Relaxed point defects in La4Ga2O9 (P21/c)

Each is one defect in a periodic cell, named by the atoms that it adds and removes. Nearby atoms may have rearranged, and its site needn't be the most stable one. Unless it was free, the lattice is the bulk crystal's, which may come from another functional.

Sn in place of one Ga atom (Ga15La32O72Sn, charge -2, atomic moments summing to 0.4 μB), relaxed in HSE06:
120
Lattice="-4.1064 0 -10.9514 7.985 -11.2124 0.0027 -7.985 -11.2124 -0.0027" pbc="T T T"
O -8.775 -14.239 -10.706
O -0.797 -14.24 -10.7
O -5.348 -14.246 -10.549
O -5.357 -3.081 -10.539
La -3.105 -12.585 -10.14
La -3.067 -1.355 -10.123
La -7.134 -12.599 -10.025
La 0.868 -12.608 -10.004
O -5.117 -11.319 -9.815
O 2.94 -11.328 -9.85
O -9.093 -11.189 -9.824
O -1.161 -11.246 -9.799
O -5.08 -19.597 -9.722
Ga -3.344 -18.921 -9.665
O -5.097 -8.379 -9.669
Ga -3.354 -7.709 -9.659
Ga 1.164 -7.733 -9.569
Ga -6.84 -7.741 -9.547
O -6.981 -17.212 -8.997
O -3.182 -17.207 -9.011
O -7.006 -5.997 -9.045
O -3.165 -6.005 -9.009
La -1.051 -15.847 -8.838
La -1.064 -4.638 -8.817
La -5.109 -15.667 -8.597
La -5.113 -4.496 -8.603
O -2.875 -14.34 -8.376
O -2.885 -3.141 -8.398
O -2.731 -19.951 -8.275
O 0.651 -14.401 -8.181
O -7.364 -14.332 -8.192
O -2.82 -8.749 -8.23
O 0.611 -8.766 -8.148
O -7.273 -8.728 -8.045
La -5.057 -10.092 -7.82
La 2.906 -10.103 -7.806
La -9.103 -10.225 -7.597
La -1.114 -10.249 -7.602
O 0.946 -11.671 -7.544
O 4.858 -11.631 -7.505
O -7.016 -11.588 -7.4
O -3.166 -11.591 -7.418
Ga -3.317 -13.329 -6.885
Ga -3.313 -2.129 -6.892
O 2.925 -13.989 -6.753
Ga -6.827 -13.295 -6.76
Ga 1.173 -13.319 -6.767
O -5.072 -13.905 -6.748
O -1.016 -16.759 -6.63
O -5.06 -16.731 -6.573
O -5.087 -5.728 -6.593
O -1.1 -5.536 -6.633
O 2.957 -8.222 -6.454
La -3.069 -18.175 -6.447
La -3.013 -7.003 -6.408
La -7.116 -6.986 -6.271
La 0.976 -6.994 -6.325
O -4.802 -8.668 -5.885
O -1.276 -19.754 -5.772
O -1.347 -8.618 -5.731
O -2.736 -13.784 -5.227
O -2.731 -2.58 -5.236
O -7.291 -13.754 -5.056
O 0.694 -13.757 -5.064
La -5.011 -15.407 -4.67
La 2.986 -15.441 -4.696
La -1.072 -15.414 -4.546
La -1.072 -4.217 -4.546
O -3.056 -16.809 -4.359
O 0.991 -16.704 -4.372
Sn 3.095 -9.442 -4.426
O 0.984 -5.494 -4.402
O 1.086 -8.496 -4.294
O -3.068 -5.631 -4.336
Ga -5.292 -9.104 -4.185
O -7.034 -8.432 -4.195
Ga -0.831 -20.279 -4.083
Ga -0.668 -9.098 -4.107
O -8.91 -10.814 -3.545
O -5.11 -10.81 -3.531
O -0.943 -10.823 -3.545
La -2.986 -12.168 -3.35
La 4.97 -12.166 -3.285
La -7.058 -12.321 -3.11
La 0.957 -12.305 -3.082
O 3.215 -13.805 -2.935
O -4.816 -13.654 -2.894
O 2.858 -10.987 -2.882
O -4.719 -8.079 -2.762
O -1.338 -13.689 -2.708
O 3.159 -8.081 -2.708
O -1.291 -2.451 -2.71
O -1.204 -19.29 -2.558
O -1.166 -8.097 -2.606
La 1.071 -6.812 -2.435
La 1.001 -17.936 -2.348
La -3.081 -17.846 -2.186
La -3.018 -6.587 -2.144
O -0.956 -5.203 -1.971
O 2.905 -5.199 -1.976
O 2.904 -16.48 -1.874
O -0.931 -16.427 -1.946
Ga -5.258 -14.685 -1.414
Ga 2.737 -14.721 -1.405
Ga -0.765 -14.721 -1.294
O 0.992 -14.064 -1.27
Ga -0.761 -3.511 -1.292
O 0.984 -2.832 -1.249
O -2.995 -11.222 -1.146
O 5.084 -11.244 -1.068
O -7.011 -11.099 -1.093
O 0.826 -11.12 -1.014
La -4.976 -9.812 -0.935
La 2.981 -9.821 -0.876
La -1.043 -21.05 -0.798
La -1.06 -9.818 -0.797
O 1.279 -19.342 -0.414
O 1.206 -8.15 -0.408
O -3.282 -8.206 -0.265
O 4.712 -8.175 -0.286

Sn in place of one Ga atom (Ga15La32O72Sn, charge -3), relaxed in HSE06:
120
Lattice="-4.1064 0 -10.9514 7.985 -11.2124 0.0027 -7.985 -11.2124 -0.0027" pbc="T T T"
O -8.795 -14.184 -10.702
O -0.785 -14.185 -10.722
O -5.37 -14.214 -10.543
O -5.36 -3.058 -10.53
La -3.089 -12.568 -10.099
La -3.08 -1.357 -10.089
La -7.131 -12.588 -9.964
La 0.864 -12.599 -10.002
O 2.911 -11.306 -9.875
O -5.103 -11.301 -9.818
O -9.12 -11.161 -9.827
O -1.127 -11.205 -9.799
O -5.086 -19.601 -9.729
Ga -3.358 -18.892 -9.683
O -5.083 -8.39 -9.649
Ga -3.341 -7.718 -9.643
Ga 1.154 -7.74 -9.576
Ga -6.813 -7.716 -9.524
O -6.998 -17.227 -8.999
O -3.176 -17.201 -8.991
O -6.983 -5.977 -9.003
O -3.151 -6.011 -9.002
La -1.045 -15.826 -8.887
La -1.053 -4.655 -8.852
La -5.159 -15.573 -8.54
La -5.043 -4.427 -8.546
O -2.827 -14.325 -8.416
O -2.84 -3.135 -8.399
O -2.756 -19.93 -8.287
O -7.33 -14.37 -8.226
O 0.52 -14.279 -8.209
O -2.777 -8.747 -8.221
O 0.619 -8.767 -8.144
O -7.266 -8.698 -8.017
La -5.094 -10.152 -7.787
La 2.969 -10.117 -7.84
La -1.098 -10.253 -7.583
La -9.111 -10.21 -7.599
O -7.041 -11.592 -7.479
O -3.153 -11.61 -7.479
O 4.846 -11.615 -7.531
O 1.026 -11.598 -7.407
Ga -3.326 -13.347 -6.899
Ga -2.394 -2.029 -6.89
O 2.84 -14.127 -6.791
O -5.013 -14.016 -6.762
Ga 1.191 -13.324 -6.766
Ga -7.765 -13.212 -6.784
O -5.108 -16.807 -6.583
O -1.022 -16.734 -6.645
O -5.056 -5.788 -6.589
O -1.094 -5.557 -6.624
La -3.076 -18.116 -6.494
O 2.959 -8.29 -6.352
La -3.003 -7.024 -6.4
La 0.965 -7.02 -6.333
La -7.109 -6.928 -6.29
O -4.732 -8.739 -5.862
O -1.37 -19.742 -5.745
O -1.294 -8.627 -5.71
O -2.673 -13.695 -5.23
O -2.881 -2.64 -5.178
O -7.269 -13.789 -5.042
O 0.676 -13.685 -5.039
La -5.108 -15.283 -4.818
La 3.041 -15.324 -4.82
La -1.084 -15.387 -4.572
La -1.087 -4.246 -4.527
O -3.061 -16.777 -4.359
O 0.981 -16.669 -4.377
O 0.963 -5.535 -4.383
Sn 3.143 -9.325 -4.34
O 1.135 -8.623 -4.275
O -3.051 -5.643 -4.316
Ga -5.288 -9.115 -4.178
O -7.029 -8.435 -4.242
Ga -0.819 -20.272 -4.096
Ga -0.654 -9.118 -4.076
O -8.94 -10.812 -3.568
O -5.127 -10.815 -3.496
O -0.959 -10.833 -3.51
La -3.006 -12.175 -3.327
La 4.936 -12.205 -3.314
La -7.074 -12.332 -3.119
La 0.9 -12.361 -3.033
O 2.764 -10.97 -3.01
O 3.18 -13.807 -2.911
O -4.827 -13.692 -2.897
O -4.732 -8.073 -2.759
O -1.347 -13.698 -2.685
O 3.24 -8.037 -2.74
O -1.324 -2.455 -2.698
O -1.222 -19.28 -2.583
O -1.133 -8.083 -2.6
La 1.019 -17.911 -2.375
La 1.071 -6.774 -2.402
La -3.052 -17.751 -2.16
La -3.029 -6.584 -2.137
O -0.945 -5.204 -1.954
O -0.931 -16.43 -1.913
O 2.877 -5.248 -1.784
O 2.908 -16.521 -1.717
Ga -5.272 -14.686 -1.396
Ga 2.724 -14.737 -1.392
Ga -0.778 -14.724 -1.264
Ga -0.77 -3.504 -1.279
O 0.968 -2.823 -1.258
O 0.979 -14.083 -1.233
O -2.998 -11.198 -1.135
O 5.031 -11.228 -1.116
O -7.036 -11.092 -1.101
O 0.851 -11.114 -0.993
La -4.992 -9.815 -0.914
La 2.977 -9.839 -0.886
La -1.059 -21.04 -0.822
La -1.064 -9.819 -0.773
O 1.246 -19.336 -0.434
O 1.224 -8.154 -0.403
O 4.704 -8.186 -0.296
O -3.271 -8.194 -0.242
